Relaxed structures from a DFT study of S substituting for Si at the (211) twin boundary in C11b WSi2

They can include metastable forms and reference structures, such as a clean host or a free molecule. Learned potentials proposed many of the starting structures, and made any amorphous part.

A periodic cell (SSi107W54), relaxed in r2SCAN with the first 27 atoms held:
162
Lattice="9.3358 3.9674 0 -2.8725 7.9348 0 0 0 25.8618" pbc="T T T"
W 0.801 2.884 0
Si 3.208 4.11 0
Si 0.976 5.38 0
Si 8.158 5.38 0
W 2.955 6.852 0
Si -1.82 8.077 0
Si 5.362 8.077 0
Si 3.13 9.347 0
W 5.109 10.819 0
Si 2.856 1.69 1.214
Si 5.011 5.657 1.214
Si 7.165 9.625 1.214
W 5.042 3.079 1.57
W 0.015 7.047 1.57
W 7.197 7.046 1.57
Si 0.013 4.447 1.991
Si 7.195 4.447 1.991
Si 2.168 8.414 1.991
Si 0.013 4.447 23.871
Si 7.195 4.447 23.871
Si 2.168 8.414 23.871
W 5.042 3.079 24.292
W 0.015 7.047 24.292
W 7.197 7.046 24.292
Si 2.856 1.69 24.648
Si 5.011 5.657 24.648
Si 7.165 9.625 24.648
Si 0.034 1.906 2.446
Si 2.188 5.873 2.446
Si 4.343 9.841 2.445
W 2.143 3.314 2.961
W 4.297 7.281 2.96
W 6.451 11.249 2.961
Si 4.284 4.71 3.424
Si -0.743 8.678 3.424
Si 6.438 8.678 3.424
Si 4.314 2.177 3.862
Si -0.713 6.144 3.861
Si 6.468 6.144 3.863
W -0.719 3.572 4.348
W 6.46 3.572 4.345
W 1.434 7.539 4.345
Si 1.429 4.986 4.841
Si 8.609 4.986 4.842
Si 3.585 8.954 4.836
Si 1.442 2.444 5.268
Si 3.596 6.411 5.269
Si 5.749 10.379 5.269
W 3.59 3.84 5.775
W -1.436 7.809 5.773
W 5.746 7.808 5.772
Si -1.443 5.239 6.233
Si 5.738 5.239 6.237
Si 0.713 9.209 6.233
Si 5.747 2.703 6.699
Si 0.72 6.673 6.694
Si 7.899 6.671 6.7
W 0.717 4.104 7.175
W 7.889 4.102 7.169
W 2.869 8.071 7.162
Si 0.708 1.533 7.665
Si 2.863 5.493 7.671
Si 5.015 9.463 7.666
Si 2.873 2.956 8.101
Si -2.16 6.923 8.091
Si 5.027 6.921 8.096
W 5.016 4.366 8.6
W 0.001 8.34 8.592
W 7.177 8.335 8.596
Si -0.019 5.771 9.045
Si 7.17 5.764 9.07
Si 2.145 9.733 9.079
Si 0.021 3.235 9.517
Si 7.205 3.225 9.514
Si 2.19 7.209 9.464
W 0.007 0.666 9.966
W 2.144 4.675 10.015
W 4.317 8.587 9.981
Si 2.123 2.076 10.495
Si 4.284 6.03 10.503
Si 6.423 9.996 10.493
Si 4.302 3.485 10.948
Si 6.452 7.448 10.943
Si -0.794 7.471 10.9
W 6.459 4.846 11.358
W -0.73 4.872 11.354
W 1.414 8.796 11.361
Si -0.709 2.285 11.723
Si 3.593 10.201 11.728
S 1.345 6.253 11.782
W 1.353 1.072 12.934
Si 3.339 2.544 12.926
Si 8.287 3.815 12.934
W 3.562 5.029 12.95
Si -1.7 6.524 12.943
Si 5.512 6.507 12.94
W 5.672 9.007 12.931
Si 1.097 3.744 13.041
Si 3.327 7.801 13.013
Si -0.713 2.263 14.15
Si 1.445 6.236 14.061
Si 3.602 10.211 14.141
W -0.745 4.839 14.508
W 6.463 4.839 14.508
W 1.416 8.815 14.499
Si 4.305 3.478 14.918
Si -0.72 7.438 14.926
Si 6.46 7.438 14.933
Si 2.132 2.052 15.377
Si 4.277 6.014 15.362
Si 6.43 9.986 15.379
W 0.019 0.643 15.891
W 2.16 4.612 15.879
W 4.319 8.572 15.869
Si 2.175 7.174 16.341
Si 0.026 3.215 16.356
Si 7.212 3.212 16.355
Si 7.181 5.75 16.796
Si 0 5.752 16.79
Si 2.151 9.716 16.79
W 5.035 4.355 17.271
W 0.006 8.322 17.274
W 7.181 8.324 17.276
Si 2.879 2.95 17.758
Si -2.144 6.909 17.769
Si 5.034 6.908 17.766
Si 0.716 1.518 18.198
Si 2.869 5.484 18.192
Si 5.022 9.45 18.198
W 0.716 4.091 18.698
W 7.898 4.089 18.697
W 2.873 8.056 18.691
Si 5.75 2.692 19.161
Si 0.724 6.66 19.162
Si 7.905 6.66 19.165
Si -1.437 5.229 19.628
Si 5.743 5.229 19.626
Si 0.716 9.197 19.624
W 3.596 3.831 20.091
W -1.432 7.798 20.093
W 5.749 7.798 20.093
Si 1.445 2.436 20.592
Si 3.599 6.402 20.591
Si 5.754 10.37 20.592
Si 1.432 4.979 21.019
Si 8.614 4.979 21.02
Si 3.586 8.946 21.018
W -0.717 3.565 21.52
W 6.464 3.564 21.519
W 1.437 7.532 21.518
Si 4.316 2.17 21.999
Si -0.71 6.138 21.999
Si 6.47 6.138 21.999
Si 4.286 4.706 22.436
Si -0.74 8.674 22.436
Si 6.441 8.673 22.436
W 2.144 3.311 22.903
W 4.298 7.277 22.903
W 6.452 11.245 22.903
Si 0.035 1.903 23.415
Si 2.19 5.871 23.415
Si 4.344 9.838 23.414

A periodic cell (SSi107W54), relaxed in r2SCAN with the first 27 atoms held:
162
Lattice="9.3358 3.9674 0 -2.8725 7.9348 0 0 0 25.8618" pbc="T T T"
W 0.801 2.884 0
Si 3.208 4.11 0
Si 0.976 5.38 0
Si 8.158 5.38 0
W 2.955 6.852 0
Si -1.82 8.077 0
Si 5.362 8.077 0
Si 3.13 9.347 0
W 5.109 10.819 0
Si 2.856 1.69 1.214
Si 5.011 5.657 1.214
Si 7.165 9.625 1.214
W 5.042 3.079 1.57
W 0.015 7.047 1.57
W 7.197 7.046 1.57
Si 0.013 4.447 1.991
Si 7.195 4.447 1.991
Si 2.168 8.414 1.991
Si 0.013 4.447 23.871
Si 7.195 4.447 23.871
Si 2.168 8.414 23.871
W 5.042 3.079 24.292
W 0.015 7.047 24.292
W 7.197 7.046 24.292
Si 2.856 1.69 24.648
Si 5.011 5.657 24.648
Si 7.165 9.625 24.648
Si 0.034 1.905 2.444
Si 2.189 5.871 2.443
Si 4.344 9.839 2.442
W 2.142 3.312 2.958
W 4.297 7.28 2.957
W 6.452 11.248 2.958
Si 4.284 4.708 3.42
Si -0.743 8.676 3.422
Si 6.439 8.676 3.422
Si 4.314 2.173 3.859
Si -0.713 6.141 3.86
Si 6.469 6.141 3.858
W -0.72 3.569 4.343
W 6.462 3.568 4.34
W 1.435 7.535 4.341
Si 1.429 4.982 4.837
Si 8.611 4.983 4.838
Si 3.585 8.949 4.835
Si 1.441 2.44 5.265
Si 3.597 6.407 5.263
Si 5.751 10.375 5.266
W 3.592 3.835 5.763
W -1.434 7.804 5.769
W 5.746 7.804 5.764
Si -1.442 5.235 6.232
Si 5.742 5.235 6.223
Si 0.714 9.201 6.227
Si 5.749 2.698 6.689
Si 0.72 6.663 6.69
Si 7.9 6.666 6.694
W 0.714 4.097 7.167
W 7.895 4.097 7.162
W 2.868 8.062 7.163
Si 0.705 1.525 7.661
Si 2.866 5.489 7.658
Si 5.018 9.458 7.659
Si 2.878 2.949 8.08
Si -2.153 6.919 8.091
Si 5.033 6.916 8.085
W 5.029 4.365 8.571
W 0.01 8.329 8.587
W 7.177 8.332 8.583
Si -0.01 5.76 9.064
Si 7.172 5.76 9.065
Si 2.158 9.72 9.053
Si 0.009 3.23 9.516
Si 7.202 3.222 9.505
Si 2.181 7.175 9.499
W 0.002 0.657 9.976
W 2.172 4.613 9.979
W 4.313 8.58 9.972
Si 2.103 2.055 10.43
Si 4.279 6.027 10.479
Si 6.423 9.998 10.478
Si 4.308 3.491 10.87
Si 6.453 7.447 10.94
Si -0.726 7.46 10.932
W -0.763 4.875 11.349
W 6.434 4.839 11.352
W 1.409 8.838 11.377
Si -0.716 2.291 11.745
Si 1.438 6.233 11.736
Si 3.612 10.203 11.73
W 1.457 1.141 12.931
S 3.434 2.454 12.931
Si 8.269 3.813 12.932
Si 1.039 3.859 12.932
W 3.518 5.005 12.931
Si 5.48 6.502 12.931
Si -1.709 6.559 12.931
Si 3.29 7.77 12.932
W 5.675 9.001 12.931
Si -0.717 2.292 14.117
Si 1.437 6.233 14.125
Si 3.611 10.203 14.132
W 6.433 4.84 14.51
W -0.764 4.876 14.513
W 1.409 8.838 14.485
Si 6.452 7.447 14.922
Si -0.727 7.46 14.929
Si 4.307 3.491 14.992
Si 2.102 2.055 15.432
Si 4.278 6.027 15.383
Si 6.422 9.998 15.383
W 0.001 0.658 15.886
W 2.171 4.614 15.882
W 4.311 8.58 15.889
Si 0.008 3.231 16.346
Si 7.201 3.222 16.357
Si 2.18 7.175 16.363
Si -0.011 5.761 16.797
Si 7.171 5.76 16.797
Si 2.157 9.72 16.809
W 5.028 4.365 17.291
W 0.009 8.329 17.275
W 7.176 8.332 17.279
Si 2.878 2.95 17.782
Si -2.153 6.92 17.771
Si 5.032 6.916 17.777
Si 0.705 1.525 18.201
Si 2.865 5.489 18.204
Si 5.018 9.458 18.203
W 0.714 4.097 18.695
W 7.895 4.097 18.7
W 2.868 8.062 18.699
Si 5.748 2.698 19.174
Si 0.72 6.663 19.172
Si 7.9 6.667 19.168
Si -1.442 5.235 19.63
Si 5.742 5.235 19.638
Si 0.714 9.201 19.634
W 3.592 3.835 20.098
W -1.434 7.804 20.093
W 5.745 7.804 20.098
Si 1.441 2.44 20.597
Si 3.597 6.407 20.598
Si 5.751 10.375 20.596
Si 1.429 4.982 21.024
Si 8.611 4.983 21.024
Si 3.585 8.949 21.027
W -0.719 3.569 21.52
W 6.462 3.568 21.522
W 1.435 7.535 21.521
Si 4.314 2.173 22.003
Si -0.713 6.141 22.002
Si 6.469 6.141 22.004
Si 4.284 4.708 22.441
Si -0.743 8.676 22.44
Si 6.439 8.676 22.44
W 2.142 3.312 22.904
W 4.297 7.279 22.905
W 6.452 11.248 22.904
Si 0.035 1.905 23.418
Si 2.189 5.871 23.419
Si 4.344 9.839 23.419

A periodic cell (SSi107W54), relaxed in r2SCAN with the first 27 atoms held:
162
Lattice="9.3358 3.9674 0 -2.8725 7.9348 0 0 0 25.8618" pbc="T T T"
W 0.801 2.884 0
Si 3.208 4.11 0
Si 0.976 5.38 0
Si 8.158 5.38 0
W 2.955 6.852 0
Si -1.82 8.077 0
Si 5.362 8.077 0
Si 3.13 9.347 0
W 5.109 10.819 0
Si 2.856 1.69 1.214
Si 5.011 5.657 1.214
Si 7.165 9.625 1.214
W 5.042 3.079 1.57
W 0.015 7.047 1.57
W 7.197 7.046 1.57
Si 0.013 4.447 1.991
Si 7.195 4.447 1.991
Si 2.168 8.414 1.991
Si 0.013 4.447 23.871
Si 7.195 4.447 23.871
Si 2.168 8.414 23.871
W 5.042 3.079 24.292
W 0.015 7.047 24.292
W 7.197 7.046 24.292
Si 2.856 1.69 24.648
Si 5.011 5.657 24.648
Si 7.165 9.625 24.648
Si 0.036 1.905 2.445
Si 2.189 5.872 2.446
Si 4.344 9.839 2.445
W 2.144 3.312 2.957
W 4.298 7.279 2.956
W 6.453 11.248 2.956
Si 4.285 4.708 3.424
Si -0.741 8.676 3.424
Si 6.44 8.676 3.423
Si 4.316 2.173 3.862
Si -0.711 6.141 3.861
Si 6.47 6.141 3.861
W -0.717 3.568 4.34
W 6.463 3.567 4.34
W 1.436 7.535 4.341
Si 1.431 4.983 4.841
Si 8.613 4.984 4.838
Si 3.585 8.95 4.84
Si 1.445 2.44 5.268
Si 3.598 6.407 5.268
Si 5.754 10.374 5.264
W 3.594 3.836 5.767
W -1.431 7.804 5.768
W 5.749 7.803 5.763
Si -1.439 5.234 6.233
Si 5.742 5.234 6.231
Si 0.714 9.202 6.237
Si 5.749 2.698 6.695
Si 0.724 6.665 6.697
Si 7.903 6.665 6.694
W 0.718 4.097 7.163
W 7.898 4.098 7.155
W 2.865 8.062 7.162
Si 0.712 1.526 7.659
Si 2.865 5.492 7.666
Si 5.022 9.461 7.655
Si 2.88 2.951 8.094
Si -2.148 6.916 8.088
Si 5.032 6.913 8.086
W 5.026 4.363 8.583
W 0.004 8.335 8.6
W 7.184 8.329 8.582
Si -0.009 5.759 9.068
Si 7.177 5.757 9.062
Si 2.149 9.73 9.066
Si 0.016 3.222 9.505
Si 7.206 3.22 9.497
Si 2.185 7.184 9.518
W 4.327 8.598 9.939
W 0.015 0.653 9.965
W 2.161 4.622 9.982
Si 2.108 2.064 10.486
Si 4.292 6.026 10.489
Si 6.423 9.994 10.472
Si 4.3 3.482 10.942
Si -0.744 7.45 10.944
Si 6.423 7.444 10.937
W 6.461 4.839 11.348
W -0.763 4.838 11.353
W 1.424 8.803 11.364
Si -0.716 2.266 11.714
Si 1.355 6.2 11.719
Si 3.608 10.221 11.714
W 1.336 1.073 12.931
Si 3.306 2.563 12.931
Si 1.065 3.811 12.932
Si 8.27 3.805 12.933
W 3.489 5.048 12.931
Si -1.732 6.503 12.931
Si 5.509 6.487 12.931
S 3.026 7.76 12.931
W 5.651 8.999 12.931
Si -0.718 2.265 14.148
Si 1.353 6.2 14.143
Si 3.607 10.221 14.148
W -0.765 4.838 14.509
W 6.459 4.839 14.515
W 1.423 8.803 14.498
Si 4.299 3.482 14.921
Si -0.745 7.449 14.918
Si 6.422 7.444 14.925
Si 2.107 2.064 15.376
Si 4.291 6.026 15.374
Si 6.421 9.994 15.39
W 0.013 0.653 15.897
W 2.16 4.622 15.88
W 4.325 8.598 15.923
Si 2.184 7.184 16.345
Si 0.015 3.221 16.357
Si 7.205 3.22 16.366
Si -0.01 5.759 16.794
Si 7.176 5.757 16.801
Si 2.148 9.73 16.796
W 5.024 4.363 17.279
W 0.002 8.335 17.262
W 7.183 8.329 17.28
Si 2.879 2.95 17.768
Si -2.149 6.916 17.774
Si 5.031 6.913 17.776
Si 0.711 1.525 18.203
Si 2.864 5.491 18.196
Si 5.021 9.461 18.207
W 0.717 4.097 18.699
W 7.898 4.098 18.707
W 2.865 8.062 18.701
Si 5.748 2.698 19.167
Si 0.723 6.664 19.166
Si 7.902 6.665 19.168
Si -1.44 5.234 19.629
Si 5.742 5.234 19.631
Si 0.714 9.202 19.625
W 3.593 3.836 20.095
W -1.431 7.803 20.094
W 5.748 7.803 20.099
Si 1.444 2.44 20.594
Si 3.598 6.407 20.594
Si 5.753 10.374 20.597
Si 1.431 4.983 21.021
Si 8.613 4.984 21.024
Si 3.585 8.95 21.022
W -0.717 3.568 21.522
W 6.463 3.567 21.522
W 1.435 7.535 21.521
Si 4.315 2.173 22
Si -0.711 6.14 22.001
Si 6.469 6.141 22.001
Si 4.285 4.708 22.438
Si -0.741 8.676 22.438
Si 6.44 8.676 22.439
W 2.144 3.312 22.904
W 4.298 7.279 22.906
W 6.453 11.247 22.905
Si 0.036 1.905 23.417
Si 2.19 5.872 23.416
Si 4.344 9.839 23.417

A periodic cell (SSi107W54), relaxed in r2SCAN with the first 27 atoms held:
162
Lattice="9.3358 3.9674 0 -2.8725 7.9348 0 0 0 25.8618" pbc="T T T"
W 0.801 2.884 0
Si 3.208 4.11 0
Si 0.976 5.38 0
Si 8.158 5.38 0
W 2.955 6.852 0
Si -1.82 8.077 0
Si 5.362 8.077 0
Si 3.13 9.347 0
W 5.109 10.819 0
Si 2.856 1.69 1.214
Si 5.011 5.657 1.214
Si 7.165 9.625 1.214
W 5.042 3.079 1.57
W 0.015 7.047 1.57
W 7.197 7.046 1.57
Si 0.013 4.447 1.991
Si 7.195 4.447 1.991
Si 2.168 8.414 1.991
Si 0.013 4.447 23.871
Si 7.195 4.447 23.871
Si 2.168 8.414 23.871
W 5.042 3.079 24.292
W 0.015 7.047 24.292
W 7.197 7.046 24.292
Si 2.856 1.69 24.648
Si 5.011 5.657 24.648
Si 7.165 9.625 24.648
Si 0.034 1.905 2.441
Si 2.189 5.873 2.441
Si 4.343 9.84 2.443
W 2.142 3.312 2.959
W 4.297 7.281 2.96
W 6.452 11.247 2.963
Si 4.286 4.71 3.417
Si -0.743 8.675 3.42
Si 6.438 8.675 3.423
Si 4.315 2.174 3.858
Si -0.713 6.14 3.857
Si 6.468 6.142 3.86
W -0.719 3.568 4.348
W 6.463 3.57 4.346
W 1.433 7.536 4.346
Si 1.432 4.982 4.833
Si 8.61 4.981 4.838
Si 3.584 8.95 4.838
Si 1.445 2.44 5.258
Si 3.598 6.408 5.264
Si 5.751 10.376 5.268
W 3.596 3.84 5.76
W -1.428 7.801 5.773
W 5.744 7.805 5.773
Si -1.443 5.235 6.231
Si 5.742 5.236 6.234
Si 0.717 9.198 6.228
Si 5.75 2.7 6.692
Si 0.726 6.658 6.683
Si 7.898 6.667 6.694
W 0.718 4.096 7.169
W 7.897 4.097 7.176
W 2.861 8.062 7.169
Si 0.705 1.526 7.635
Si 2.867 5.493 7.669
Si 5.013 9.459 7.665
Si 2.901 2.962 8.035
Si -2.149 6.915 8.094
Si 5.032 6.918 8.097
W 5.03 4.362 8.593
W 7.177 8.335 8.587
W -0.006 8.358 8.609
Si 0.002 5.756 9.068
Si 7.178 5.754 9.071
Si 2.17 9.732 9.059
Si -0.048 3.241 9.481
Si 7.212 3.22 9.523
Si 2.178 7.178 9.519
W 0.057 0.675 9.964
W 2.168 4.593 9.973
W 4.313 8.585 9.98
S 2.145 2.025 10.415
Si 4.275 6.025 10.495
Si 6.427 9.99 10.493
Si 6.455 7.447 10.948
Si 4.36 3.502 10.969
Si -0.726 7.371 10.973
W 1.374 8.837 11.328
W -0.73 4.837 11.368
W 6.466 4.85 11.361
Si -0.7 2.262 11.749
Si 1.461 6.223 11.737
Si 3.601 10.205 11.743
W 1.355 1.083 12.924
W 3.523 5.047 12.923
Si 5.491 6.52 12.941
Si 3.25 7.787 12.935
W 5.663 9.008 12.934
Si 3.34 2.566 12.966
Si 1.097 3.817 12.989
Si 8.268 3.814 12.987
Si -1.711 6.515 12.95
Si -0.726 2.279 14.149
Si 1.423 6.25 14.13
Si 3.583 10.208 14.143
W -0.751 4.85 14.514
W 6.433 4.854 14.518
W 1.416 8.815 14.507
Si 4.298 3.486 14.939
Si -0.736 7.453 14.928
Si 6.441 7.451 14.936
Si 2.109 2.058 15.381
Si 4.264 6.028 15.385
Si 6.417 9.993 15.388
W 0.003 0.65 15.885
W 2.156 4.617 15.878
W 4.311 8.588 15.893
Si 0.014 3.221 16.361
Si 7.194 3.221 16.363
Si 2.17 7.188 16.355
Si -0.013 5.758 16.798
Si 7.169 5.759 16.802
Si 2.142 9.725 16.799
W 5.02 4.365 17.282
W -0.006 8.331 17.275
W 7.175 8.33 17.281
Si 2.871 2.95 17.771
Si -2.155 6.916 17.774
Si 5.026 6.917 17.775
Si 0.705 1.523 18.202
Si 2.859 5.491 18.201
Si 5.014 9.458 18.204
W 0.711 4.097 18.699
W 7.892 4.096 18.702
W 2.863 8.063 18.7
Si 5.743 2.698 19.169
Si 0.716 6.665 19.168
Si 7.898 6.665 19.17
Si -1.444 5.234 19.631
Si 5.737 5.235 19.633
Si 0.71 9.202 19.63
W 3.589 3.835 20.096
W -1.437 7.803 20.095
W 5.744 7.803 20.098
Si 1.44 2.44 20.596
Si 3.594 6.407 20.596
Si 5.749 10.374 20.597
Si 1.427 4.983 21.024
Si 8.609 4.983 21.024
Si 3.581 8.95 21.024
W -0.721 3.568 21.521
W 6.46 3.568 21.521
W 1.433 7.535 21.521
Si 4.312 2.173 22.002
Si -0.714 6.141 22.002
Si 6.467 6.14 22.002
Si 4.283 4.708 22.439
Si -0.744 8.676 22.439
Si 6.438 8.676 22.44
W 2.141 3.312 22.905
W 4.295 7.279 22.905
W 6.45 11.247 22.905
Si 0.034 1.904 23.417
Si 2.188 5.872 23.416
Si 4.342 9.839 23.417

A periodic cell (SSi107W54), relaxed in r2SCAN with the first 27 atoms held:
162
Lattice="9.3358 3.9674 0 -2.8725 7.9348 0 0 0 25.8618" pbc="T T T"
W 0.801 2.884 0
Si 3.208 4.11 0
Si 0.976 5.38 0
Si 8.158 5.38 0
W 2.955 6.852 0
Si -1.82 8.077 0
Si 5.362 8.077 0
Si 3.13 9.347 0
W 5.109 10.819 0
Si 2.856 1.69 1.214
Si 5.011 5.657 1.214
Si 7.165 9.625 1.214
W 5.042 3.079 1.57
W 0.015 7.047 1.57
W 7.197 7.046 1.57
Si 0.013 4.447 1.991
Si 7.195 4.447 1.991
Si 2.168 8.414 1.991
Si 0.013 4.447 23.871
Si 7.195 4.447 23.871
Si 2.168 8.414 23.871
W 5.042 3.079 24.292
W 0.015 7.047 24.292
W 7.197 7.046 24.292
Si 2.856 1.69 24.648
Si 5.011 5.657 24.648
Si 7.165 9.625 24.648
Si 0.035 1.905 2.442
Si 2.19 5.871 2.44
Si 4.344 9.839 2.441
W 2.142 3.312 2.963
W 4.296 7.28 2.963
W 6.452 11.247 2.965
Si 4.285 4.707 3.42
Si -0.743 8.675 3.422
Si 6.439 8.675 3.42
Si 4.316 2.17 3.854
Si -0.713 6.141 3.858
Si 6.469 6.141 3.859
W -0.721 3.57 4.349
W 6.46 3.568 4.347
W 1.437 7.537 4.349
Si 1.43 4.981 4.835
Si 8.611 4.982 4.838
Si 3.586 8.95 4.838
Si 1.443 2.439 5.264
Si 3.599 6.411 5.262
Si 5.752 10.375 5.266
W 3.595 3.832 5.769
W -1.433 7.807 5.778
W 5.743 7.806 5.771
Si -1.442 5.234 6.231
Si 5.746 5.234 6.23
Si 0.714 9.2 6.231
Si 5.753 2.699 6.689
Si 0.716 6.663 6.686
Si 7.904 6.665 6.699
W 0.717 4.099 7.172
W 7.898 4.095 7.17
W 2.86 8.056 7.197
Si 2.887 5.463 7.612
Si 0.712 1.526 7.661
Si 5.022 9.455 7.668
Si 2.87 2.954 8.1
Si -2.151 6.921 8.095
Si 5.044 6.917 8.085
W 5.032 4.376 8.593
W 0.044 8.316 8.607
W 7.179 8.33 8.594
Si -0.061 5.733 9.05
Si 7.188 5.758 9.072
Si 2.154 9.811 9.053
Si 0.042 3.224 9.521
Si 7.223 3.225 9.524
S 2.175 7.238 9.534
W 0.031 0.657 9.961
W 2.178 4.652 9.959
W 4.288 8.563 9.962
Si 2.124 2.085 10.497
Si 4.34 6.008 10.521
Si 6.431 9.993 10.5
Si 4.296 3.491 10.946
Si -0.741 7.449 10.947
Si 6.463 7.447 10.946
W 1.422 8.8 11.328
W -0.726 4.848 11.355
W 6.472 4.844 11.363
Si -0.695 2.269 11.733
Si 3.61 10.203 11.743
Si 1.414 6.22 11.804
W 1.359 1.077 12.927
Si 3.331 2.555 12.927
W 3.514 5.047 12.918
Si -1.693 6.516 12.934
Si 5.494 6.515 12.936
W 5.67 9.008 12.923
Si 1.097 3.81 12.982
Si 8.289 3.814 12.983
Si 3.258 7.788 12.966
Si -0.727 2.278 14.14
Si 3.581 10.215 14.132
Si 1.421 6.254 14.153
W -0.755 4.85 14.511
W 6.434 4.853 14.511
W 1.403 8.824 14.498
Si 4.288 3.484 14.925
Si 6.44 7.45 14.933
Si -0.74 7.451 14.931
Si 2.107 2.061 15.379
Si 4.263 6.026 15.378
Si 6.416 9.993 15.38
W -0.001 0.65 15.88
W 2.152 4.619 15.879
W 4.306 8.587 15.881
Si 0.011 3.221 16.358
Si 7.192 3.221 16.356
Si 2.167 7.193 16.358
Si -0.017 5.758 16.798
Si 7.165 5.758 16.797
Si 2.138 9.728 16.793
W 5.017 4.364 17.275
W -0.008 8.332 17.274
W 7.171 8.331 17.277
Si 2.869 2.95 17.771
Si -2.159 6.917 17.771
Si 5.023 6.917 17.771
Si 0.703 1.523 18.2
Si 2.857 5.491 18.199
Si 5.011 9.458 18.2
W 0.708 4.097 18.697
W 7.889 4.096 18.697
W 2.862 8.064 18.697
Si 5.741 2.698 19.166
Si 0.714 6.665 19.167
Si 7.895 6.665 19.167
Si -1.447 5.234 19.63
Si 5.735 5.234 19.629
Si 0.708 9.202 19.629
W 3.587 3.836 20.094
W -1.44 7.803 20.093
W 5.741 7.803 20.094
Si 1.438 2.44 20.595
Si 3.592 6.407 20.594
Si 5.746 10.374 20.595
Si 1.425 4.982 21.022
Si 8.607 4.982 21.022
Si 3.58 8.95 21.022
W -0.723 3.568 21.519
W 6.458 3.568 21.519
W 1.431 7.536 21.519
Si 4.311 2.173 22.001
Si -0.716 6.141 22.001
Si 6.466 6.14 22.001
Si 4.282 4.708 22.439
Si -0.745 8.676 22.438
Si 6.436 8.675 22.439
W 2.14 3.312 22.904
W 4.295 7.279 22.904
W 6.449 11.247 22.904
Si 0.032 1.904 23.415
Si 2.187 5.872 23.415
Si 4.341 9.839 23.415

A periodic cell (SSi107W54), relaxed in r2SCAN with the first 27 atoms held:
162
Lattice="9.3358 3.9674 0 -2.8725 7.9348 0 0 0 25.8618" pbc="T T T"
W 0.801 2.884 0
Si 3.208 4.11 0
Si 0.976 5.38 0
Si 8.158 5.38 0
W 2.955 6.852 0
Si -1.82 8.077 0
Si 5.362 8.077 0
Si 3.13 9.347 0
W 5.109 10.819 0
Si 2.856 1.69 1.214
Si 5.011 5.657 1.214
Si 7.165 9.625 1.214
W 5.042 3.079 1.57
W 0.015 7.047 1.57
W 7.197 7.046 1.57
Si 0.013 4.447 1.991
Si 7.195 4.447 1.991
Si 2.168 8.414 1.991
Si 0.013 4.447 23.871
Si 7.195 4.447 23.871
Si 2.168 8.414 23.871
W 5.042 3.079 24.292
W 0.015 7.047 24.292
W 7.197 7.046 24.292
Si 2.856 1.69 24.648
Si 5.011 5.657 24.648
Si 7.165 9.625 24.648
Si 0.035 1.905 2.444
Si 2.19 5.873 2.442
Si 4.344 9.841 2.443
W 2.143 3.313 2.958
W 4.299 7.281 2.959
W 6.452 11.248 2.959
Si 4.286 4.71 3.421
Si -0.741 8.677 3.421
Si 6.44 8.677 3.422
Si 4.316 2.175 3.859
Si -0.711 6.142 3.86
Si 6.471 6.143 3.861
W -0.718 3.569 4.345
W 6.465 3.571 4.347
W 1.436 7.538 4.342
Si 1.432 4.984 4.837
Si 8.613 4.984 4.84
Si 3.586 8.952 4.838
Si 1.447 2.44 5.261
Si 3.599 6.41 5.265
Si 5.754 10.377 5.266
W 3.595 3.84 5.764
W -1.434 7.805 5.768
W 5.751 7.808 5.771
Si -1.44 5.238 6.23
Si 5.743 5.238 6.232
Si 0.715 9.207 6.237
Si 5.751 2.702 6.694
Si 0.726 6.671 6.684
Si 7.905 6.667 6.694
W 0.712 4.1 7.166
W 7.902 4.104 7.179
W 2.871 8.069 7.162
Si 0.714 1.525 7.665
Si 2.872 5.498 7.657
Si 5.019 9.461 7.662
Si 2.884 2.957 8.078
Si -2.144 6.92 8.091
Si 5.032 6.92 8.093
W 5.034 4.37 8.589
W 0.006 8.343 8.576
W 7.187 8.333 8.595
Si 0.013 5.747 9.022
Si 7.172 5.763 9.065
Si 2.154 9.733 9.064
Si 0.017 3.232 9.517
Si 7.205 3.226 9.515
Si 2.164 7.194 9.504
W 0.073 0.628 10.012
W 2.165 4.634 9.963
W 4.309 8.586 9.97
Si 2.148 2.135 10.433
Si 4.277 6.033 10.489
Si 6.369 9.958 10.479
Si 4.307 3.489 10.944
Si 6.46 7.449 10.947
S -0.785 7.489 11.042
W 6.463 4.854 11.349
W 1.382 8.812 11.339
W -0.737 4.874 11.362
Si -0.702 2.297 11.729
Si 3.576 10.202 11.734
Si 1.534 6.225 11.766
W 1.343 1.064 12.925
Si 3.326 2.552 12.937
Si 8.253 3.818 12.934
W 3.531 5.033 12.932
Si 5.488 6.513 12.93
W 5.646 9.002 12.925
Si 1.094 3.828 12.963
Si -1.755 6.504 13.007
Si 3.252 7.789 12.957
Si -0.725 2.267 14.141
Si 1.404 6.245 14.126
Si 3.579 10.209 14.139
W -0.752 4.839 14.515
W 6.439 4.848 14.508
W 1.407 8.814 14.511
Si 4.292 3.476 14.931
Si -0.73 7.448 14.944
Si 6.436 7.441 14.933
Si 2.115 2.056 15.38
Si 4.26 6.021 15.373
Si 6.415 9.984 15.396
W 0.005 0.647 15.885
W 2.153 4.615 15.882
W 4.308 8.584 15.885
Si 0.015 3.215 16.359
Si 7.195 3.219 16.355
Si 2.168 7.183 16.352
Si -0.013 5.752 16.8
Si 7.168 5.754 16.798
Si 2.141 9.723 16.799
W 5.021 4.36 17.276
W -0.006 8.328 17.278
W 7.173 8.325 17.278
Si 2.87 2.949 17.77
Si -2.155 6.913 17.776
Si 5.024 6.912 17.772
Si 0.706 1.52 18.201
Si 2.858 5.487 18.198
Si 5.012 9.455 18.201
W 0.708 4.093 18.7
W 7.891 4.093 18.698
W 2.863 8.06 18.698
Si 5.742 2.696 19.167
Si 0.716 6.662 19.168
Si 7.897 6.662 19.169
Si -1.445 5.231 19.631
Si 5.736 5.232 19.63
Si 0.71 9.2 19.631
W 3.588 3.834 20.095
W -1.438 7.801 20.095
W 5.743 7.8 20.095
Si 1.439 2.438 20.595
Si 3.593 6.405 20.595
Si 5.748 10.372 20.596
Si 1.427 4.981 21.023
Si 8.608 4.981 21.023
Si 3.581 8.948 21.022
W -0.722 3.566 21.521
W 6.46 3.567 21.52
W 1.433 7.534 21.521
Si 4.312 2.172 22.002
Si -0.715 6.139 22.002
Si 6.466 6.139 22.001
Si 4.283 4.707 22.439
Si -0.744 8.675 22.439
Si 6.437 8.675 22.439
W 2.141 3.311 22.904
W 4.295 7.278 22.904
W 6.45 11.246 22.904
Si 0.034 1.904 23.417
Si 2.188 5.871 23.416
Si 4.342 9.839 23.416
